Relaxed structures from a DFT study of the Σ3 (110)/(114)[1-10] asymmetric tilt grain boundary in rock-salt TaC

They can include metastable forms and reference structures, such as a clean host or a free molecule. Learned potentials proposed many of the starting structures, and made any amorphous part.

One form of the boundary (55 C and 55 Ta atoms), relaxed in r2SCAN:
110
Lattice="3.155 0 0 0 13.3856 0.0035 1.5775 -3.8042 29.1147" pbc="T T T"
Ta 0.789 10.027 0.744
C 0.789 12.266 0.738
Ta 0.789 1.122 0.827
C 0.789 3.348 0.846
Ta 0.789 5.588 0.78
C 0.789 7.808 0.779
Ta 2.366 7.797 2.324
C 2.366 10.02 2.303
Ta 2.366 12.283 2.33
C 2.366 1.11 2.434
Ta 2.366 3.34 2.422
C 2.366 5.579 2.398
C 0.789 12.255 3.837
C 0.789 3.407 3.949
C 0.789 7.785 3.949
Ta 0.789 9.977 3.874
Ta 0.789 1.141 4.044
Ta 0.789 5.595 3.992
Ta 2.366 12.019 5.271
C 2.366 5.652 5.545
C 2.366 9.961 5.501
Ta 2.366 3.43 5.593
Ta 2.366 7.853 5.58
C 0.789 1.988 6.154
Ta 2.366 0.715 6.831
C 0.789 12.408 6.964
C 0.789 7.894 7.139
Ta 0.789 10.144 7.06
Ta 0.789 5.629 7.179
C 2.366 4.148 7.763
Ta 0.789 2.719 8.312
C 2.366 10.253 8.676
C 2.366 1.195 8.838
Ta 2.366 7.844 8.774
Ta 0.789 -0.353 9.218
C 0.789 6.335 9.34
C 2.366 11.447 9.641
Ta 2.366 4.893 9.854
Ta 0.789 9.961 10.265
C 0.789 3.372 10.389
Ta 2.366 1.798 10.869
C 2.366 8.529 10.934
C 0.789 0.311 11.361
Ta 0.789 7.07 11.435
Ta 2.366 -1.162 11.919
C 2.366 5.565 11.935
C 0.789 10.737 12.409
Ta 0.789 4.075 12.492
C 2.366 2.561 12.975
Ta 2.366 9.287 13.022
Ta 0.789 1.066 13.483
C 0.789 7.785 13.528
C 2.366 -0.428 13.99
Ta 2.366 6.274 14.043
Ta 0.789 -1.898 14.558
C 0.789 4.795 14.558
Ta 2.366 3.316 15.073
C 2.366 10.017 15.126
C 3.944 1.804 15.588
Ta 3.944 8.523 15.632
Ta 2.366 0.302 16.093
C 2.366 7.028 16.141
Ta 3.944 5.514 16.624
C 3.944 -1.148 16.706
C 2.366 4.024 17.181
Ta 2.366 10.751 17.196
Ta 3.944 2.519 17.681
C 3.944 9.278 17.755
C 2.366 1.06 18.182
Ta 2.366 7.791 18.247
C 3.944 6.217 18.726
Ta 3.944 -0.372 18.851
Ta 2.366 4.696 19.262
C 2.366 -1.858 19.474
C 3.944 3.254 19.776
Ta 3.944 9.942 19.898
Ta 2.366 1.745 20.342
C 2.366 8.394 20.278
C 2.366 -0.664 20.44
Ta 3.944 6.871 20.804
C 2.366 5.441 21.353
Ta 3.944 3.96 21.937
C 3.944 1.695 21.977
Ta 3.944 -0.554 22.056
C 3.944 -2.819 22.152
Ta 2.366 8.874 22.285
C 3.944 7.601 22.961
Ta 2.366 1.736 23.536
Ta 2.366 6.159 23.523
C 2.366 -0.372 23.614
C 2.366 3.937 23.571
Ta 2.366 -2.43 23.845
Ta 3.944 3.994 25.124
Ta 3.944 8.448 25.071
Ta 3.944 -0.388 25.242
C 3.944 1.804 25.167
C 3.944 6.182 25.167
C 3.944 -2.666 25.278
C 2.366 4.01 26.718
Ta 2.366 6.249 26.694
C 2.366 8.479 26.682
Ta 2.366 -2.694 26.786
C 2.366 -0.431 26.813
Ta 2.366 1.792 26.791
C 3.944 1.781 28.337
Ta 3.944 4.002 28.336
C 3.944 6.241 28.27
Ta 3.944 8.467 28.288
C 3.944 -2.677 28.378
Ta 3.944 -0.438 28.372

One form of the boundary (48 C and 48 Ta atoms), relaxed in r2SCAN:
96
Lattice="3.155 0 0 0 13.3856 0.0018 0 4.4152 25.5068" pbc="T T T"
C 0 0 0
C 0 4.475 0.014
Ta 0 6.693 0
Ta 0 11.13 0.01
C 1.578 2.238 1.548
Ta 1.578 4.487 1.582
C 1.578 6.696 1.617
Ta 1.578 8.914 1.564
C 1.578 11.138 1.583
Ta 1.578 13.369 1.558
Ta 0 2.248 3.126
C 0 13.37 3.093
C 0 4.46 3.208
Ta 0 6.683 3.215
C 0 8.92 3.185
Ta 0 11.148 3.162
C 1.578 2.223 4.639
Ta 1.578 13.319 4.644
C 1.578 6.745 4.745
C 1.578 11.129 4.734
Ta 1.578 4.5 4.829
Ta 1.578 8.935 4.815
Ta 0 1.952 6.024
Ta 0 11.255 6.276
C 0 13.325 6.307
Ta 0 6.73 6.399
C 0 8.985 6.362
C 1.578 5.281 6.987
Ta 0 4.018 7.687
C 1.578 2.28 7.828
C 1.578 11.296 7.923
Ta 1.578 8.956 8.002
C 0 7.465 8.566
Ta 0 14.116 8.583
C 1.578 12.542 8.82
Ta 1.578 6.056 9.153
Ta 0 11.084 9.525
C 0 4.504 9.711
Ta 1.578 2.91 10.091
C 1.578 9.626 10.153
Ta 0 8.187 10.687
C 0 14.855 10.655
Ta 1.578 13.359 11.082
C 1.578 6.692 11.226
C 0 11.863 11.63
Ta 0 5.18 11.73
Ta 1.578 10.402 12.21
C 1.578 3.709 12.273
Ta 0 2.209 12.753
C 0 8.902 12.753
C 1.578 14.096 13.233
Ta 1.578 7.402 13.296
Ta 0 12.625 13.776
C 0 5.941 13.876
C 1.578 11.112 14.28
Ta 1.578 4.445 14.424
Ta 0 9.618 14.82
C 0 2.949 14.851
C 1.578 8.178 15.353
Ta 1.578 14.895 15.415
C 0 13.3 15.795
Ta 0 6.721 15.982
Ta 1.578 11.748 16.353
C 1.578 5.262 16.687
Ta 0 3.688 16.923
C 0 10.339 16.94
Ta 1.578 8.849 17.505
C 1.578 6.508 17.583
C 1.578 15.524 17.678
Ta 0 13.786 17.819
C 1.578 12.523 18.519
C 0 8.82 19.145
Ta 0 11.074 19.107
C 0 4.479 19.199
Ta 0 6.55 19.23
Ta 0 15.852 19.482
Ta 1.578 8.869 20.691
Ta 1.578 13.304 20.678
C 1.578 6.675 20.773
C 1.578 11.06 20.761
Ta 1.578 4.486 20.863
C 1.578 15.581 20.867
Ta 0 6.656 22.344
C 0 8.885 22.321
Ta 0 11.121 22.291
C 0 13.344 22.298
C 0 4.435 22.413
Ta 0 15.557 22.38
Ta 1.578 4.435 23.948
C 1.578 6.666 23.923
Ta 1.578 8.89 23.942
C 1.578 11.109 23.89
Ta 1.578 13.317 23.924
C 1.578 15.567 23.958
Ta 0 6.675 25.496
C 0 13.329 25.492

One form of the boundary (52 C and 52 Ta atoms), relaxed in r2SCAN:
104
Lattice="3.155 0 0 0 13.3856 -0.0065 0 2.7949 27.6259" pbc="T T T"
C 2.366 3.347 0.726
Ta 2.366 5.598 0.742
Ta 2.366 1.092 0.771
C 2.366 7.816 0.842
Ta 2.366 10.038 0.827
C 2.366 12.26 0.816
C 0.789 1.106 2.324
Ta 0.789 3.323 2.298
C 0.789 5.578 2.311
Ta 0.789 7.829 2.415
Ta 0.789 12.27 2.406
C 0.789 10.047 2.456
C 2.366 3.341 3.833
Ta 2.366 1.115 3.895
Ta 2.366 5.589 3.911
C 2.366 7.807 4.029
C 2.366 12.275 3.98
Ta 2.366 10.028 4.097
Ta 0.789 3.243 5.34
C 0.789 5.537 5.419
C 0.789 1.123 5.488
Ta 0.789 12.427 5.521
Ta 0.789 7.802 5.628
C 0.789 10.126 5.595
Ta 2.366 5.246 6.806
C 2.366 3.155 7.124
Ta 2.366 10.066 7.237
C 2.366 12.378 7.174
Ta 0.789 1.724 7.781
C 0.789 8.585 7.776
C 2.366 13.566 8.129
Ta 2.366 7.295 8.448
C 0.789 5.544 8.594
Ta 0.789 12.133 8.788
Ta 2.366 3.91 9.321
C 2.366 10.714 9.424
C 0.789 2.468 9.818
Ta 0.789 9.286 9.972
Ta 2.366 14.397 10.385
C 2.366 7.775 10.479
Ta 0.789 6.242 10.862
C 0.789 12.909 10.922
C 2.366 4.74 11.375
Ta 2.366 11.457 11.509
Ta 0.789 3.244 11.897
C 0.789 9.976 12.043
C 2.366 1.749 12.462
Ta 2.366 8.457 12.506
C 0.789 6.959 13.002
Ta 0.789 13.665 13.071
Ta 2.366 5.463 13.496
C 2.366 12.192 13.602
C 0.789 3.975 14.025
Ta 0.789 10.704 14.132
Ta 2.366 2.502 14.556
C 2.366 9.208 14.625
Ta 0.789 7.71 15.121
C 0.789 14.418 15.165
C 2.366 6.191 15.584
Ta 2.366 12.923 15.731
Ta 0.789 4.71 16.118
C 0.789 11.427 16.252
C 2.366 3.258 16.705
Ta 2.366 9.925 16.765
C 0.789 8.392 17.148
Ta 0.789 1.77 17.242
Ta 2.366 6.881 17.655
C 2.366 13.699 17.809
C 0.789 5.453 18.203
Ta 0.789 12.257 18.306
Ta 2.366 4.035 18.84
C 2.366 10.623 19.033
Ta 0.789 8.872 19.179
C 0.789 2.601 19.498
Ta 2.366 14.444 19.846
C 2.366 7.582 19.851
Ta 0.789 6.101 20.39
C 0.789 3.789 20.453
C 0.789 13.012 20.503
Ta 0.789 10.921 20.821
C 2.366 6.042 22.032
Ta 2.366 8.365 21.999
Ta 2.366 3.74 22.107
C 2.366 15.044 22.139
C 2.366 10.63 22.209
Ta 2.366 12.924 22.287
Ta 0.789 6.139 23.531
C 0.789 3.892 23.647
C 0.789 8.361 23.598
Ta 0.789 10.579 23.717
Ta 0.789 15.052 23.732
C 0.789 12.826 23.794
Ta 2.366 3.897 25.221
C 2.366 6.12 25.171
Ta 2.366 8.338 25.212
C 2.366 10.589 25.316
Ta 2.366 12.844 25.33
C 2.366 15.061 25.303
C 0.789 3.908 26.811
Ta 0.789 6.129 26.8
C 0.789 8.351 26.785
Ta 0.789 10.569 26.885
C 0.789 12.82 26.901
Ta 0.789 15.075 26.856

One form of the boundary (108 C and 108 Ta atoms), relaxed in r2SCAN:
216
Lattice="6.31 0 0 3.155 13.3856 -0.0003 -1.5779 -3.8671 28.9132" pbc="T T T"
Ta 0.789 1.112 0.786
Ta 3.947 1.115 0.829
C 0.786 3.344 0.821
C 3.946 3.343 0.816
Ta 3.949 5.584 0.764
Ta 7.093 5.589 0.766
C 3.944 7.812 0.787
C 7.098 7.81 0.784
Ta 3.94 10.035 0.771
Ta 7.105 10.034 0.774
C 3.942 12.265 0.762
C 7.101 12.266 0.759
Ta 2.368 7.794 2.317
Ta 5.519 7.81 2.327
C 2.367 10.041 2.336
C 5.521 10.019 2.342
Ta 5.522 12.279 2.311
C 2.366 1.111 2.415
C 5.522 1.106 2.42
Ta 2.366 3.329 2.397
Ta 5.523 3.327 2.422
C 2.365 5.576 2.38
C 5.522 5.575 2.379
Ta 8.676 12.294 2.414
C 0.795 3.395 3.92
C 3.937 3.395 3.919
C 3.94 7.795 3.941
C 7.102 7.794 3.94
Ta 3.901 10.013 3.899
Ta 7.14 10.013 3.899
C 3.912 12.264 3.898
C 7.131 12.266 3.895
Ta 0.805 1.124 4.005
Ta 3.926 1.121 4.015
Ta 3.948 5.581 3.964
Ta 7.092 5.581 3.966
Ta 5.523 11.978 5.239
Ta 2.365 3.432 5.519
C 5.521 5.598 5.499
C 2.366 5.652 5.504
C 2.367 10.07 5.547
Ta 5.521 3.317 5.564
Ta 5.521 7.805 5.57
Ta 2.366 7.851 5.557
C 5.52 9.918 5.555
Ta 8.678 12.174 5.61
C 0.765 1.882 6.081
C 3.963 1.884 6.083
Ta 2.362 0.681 6.705
C 4.041 12.269 6.972
C 7.002 12.268 6.972
Ta 3.95 5.574 7.105
Ta 7.092 5.573 7.105
C 3.948 7.828 7.088
C 7.093 7.828 7.087
Ta 3.997 10.067 7.089
Ta 7.046 10.068 7.088
C 2.366 4.059 7.669
C 5.52 4.053 7.669
Ta 0.728 2.554 8.139
Ta 4.003 2.553 8.138
C 2.366 1.1 8.733
C 5.521 1.082 8.72
Ta 2.366 7.733 8.664
Ta 5.521 7.784 8.718
C 5.521 10.291 8.68
Ta 0.701 -0.473 9.026
Ta 4.032 -0.473 9.024
C 3.956 6.251 9.248
C 7.086 6.251 9.247
Ta 2.366 4.776 9.679
Ta 5.521 4.778 9.749
C 5.521 11.414 9.654
C 8.676 11.456 9.665
C 0.792 3.296 10.27
C 3.94 3.296 10.271
Ta 3.883 9.982 10.259
Ta 7.16 9.982 10.258
Ta 2.366 1.755 10.747
C 2.366 8.496 10.773
C 5.521 8.466 10.807
Ta 5.521 1.767 10.86
C 0.792 0.277 11.257
C 3.94 0.277 11.257
Ta 3.922 7.014 11.303
Ta 7.119 7.015 11.302
Ta 2.366 -1.183 11.76
Ta 5.521 -1.172 11.848
C 2.366 5.503 11.832
C 5.521 5.515 11.827
C 3.943 10.716 12.333
C 7.099 10.716 12.333
Ta 0.797 4.011 12.391
Ta 3.935 4.01 12.392
Ta 5.521 9.233 12.841
C 2.366 2.514 12.875
C 5.521 2.528 12.882
Ta 2.366 9.231 12.894
Ta 0.791 1.045 13.412
Ta 3.941 1.045 13.412
C 3.953 7.739 13.4
C 7.089 7.739 13.401
C 2.366 -0.464 13.902
C 5.521 -0.442 13.936
Ta 5.521 6.225 13.935
Ta 2.366 6.268 13.981
Ta 0.782 -1.934 14.456
Ta 3.95 -1.934 14.457
C 0.789 4.759 14.457
C 3.944 4.759 14.457
Ta 5.521 3.25 14.932
Ta 2.366 3.293 14.978
C 2.366 9.96 14.977
C 5.521 9.982 15.012
C 0.798 1.779 15.513
C 3.934 1.779 15.513
Ta 3.946 8.473 15.501
Ta 7.096 8.472 15.501
Ta 5.521 0.287 16.019
C 2.366 6.99 16.031
C 5.521 7.004 16.038
Ta 2.366 0.285 16.072
Ta 3.952 5.507 16.521
Ta 7.09 5.507 16.522
C 0.788 -1.198 16.58
C 3.944 -1.198 16.58
C 2.366 4.003 17.086
C 5.521 4.015 17.081
Ta 2.366 10.69 17.065
Ta 5.521 10.701 17.154
Ta 0.768 2.503 17.611
Ta 3.965 2.504 17.611
C 3.947 9.241 17.656
C 7.095 9.241 17.656
C 5.521 1.022 18.14
C 2.366 1.052 18.106
Ta 2.366 7.751 18.053
Ta 5.521 7.763 18.166
C 3.947 6.222 18.643
C 7.095 6.222 18.643
Ta 0.727 -0.465 18.655
Ta 4.004 -0.464 18.654
C -0.789 -1.938 19.248
Ta 2.366 4.74 19.164
Ta 5.521 4.742 19.234
C 2.366 -1.896 19.259
C 0.801 3.267 19.666
C 3.931 3.267 19.666
Ta 3.855 9.991 19.889
Ta 7.186 9.991 19.887
C 2.366 -0.774 20.233
Ta 2.366 1.734 20.195
Ta 5.521 1.784 20.249
C 2.366 8.436 20.193
C 5.521 8.418 20.18
Ta 3.884 6.965 20.775
Ta 7.159 6.964 20.774
C 2.367 5.465 21.244
C 5.521 5.459 21.244
Ta 0.841 -0.55 21.825
Ta 3.89 -0.549 21.824
C 0.794 1.689 21.826
C 3.939 1.69 21.826
Ta 0.795 3.945 21.808
Ta 3.937 3.944 21.808
C 0.885 -2.751 21.941
C 3.846 -2.751 21.941
Ta 5.525 8.837 22.208
C 3.924 7.634 22.83
C 7.122 7.636 22.832
Ta -0.791 -2.656 23.304
Ta 2.366 1.712 23.343
Ta 2.366 6.2 23.349
C 5.52 -0.553 23.366
C 2.367 -0.4 23.359
Ta 5.521 1.667 23.356
C 2.366 3.92 23.415
C 5.521 3.865 23.409
Ta 5.522 6.086 23.394
Ta 2.364 -2.46 23.674
Ta 0.795 3.936 24.947
Ta 3.939 3.937 24.949
Ta 3.961 8.396 24.899
Ta 7.082 8.394 24.908
C 0.756 -2.748 25.018
C 3.975 -2.746 25.015
Ta 0.747 -0.495 25.014
Ta 3.986 -0.495 25.014
C 0.785 1.723 24.973
C 3.947 1.723 24.972
C 3.95 6.123 24.994
C 7.092 6.123 24.993
Ta -0.789 -2.776 26.499
C 2.365 3.943 26.534
C 5.522 3.941 26.533
Ta 2.364 6.191 26.491
Ta 5.522 6.189 26.516
C 2.365 8.411 26.493
C 5.521 8.407 26.498
Ta 2.365 -2.761 26.602
C 2.366 -0.501 26.571
C 5.52 -0.523 26.577
Ta 2.368 1.707 26.586
Ta 5.519 1.724 26.596
Ta 0.782 -0.516 28.139
Ta 3.947 -0.518 28.142
C 0.789 1.707 28.129
C 3.943 1.706 28.126
Ta 0.794 3.929 28.147
Ta 3.938 3.933 28.15
C 3.941 6.174 28.097
C 7.101 6.174 28.092
Ta 3.94 8.403 28.084
Ta 7.098 8.406 28.127
C 0.787 -2.749 28.154
C 3.945 -2.747 28.151
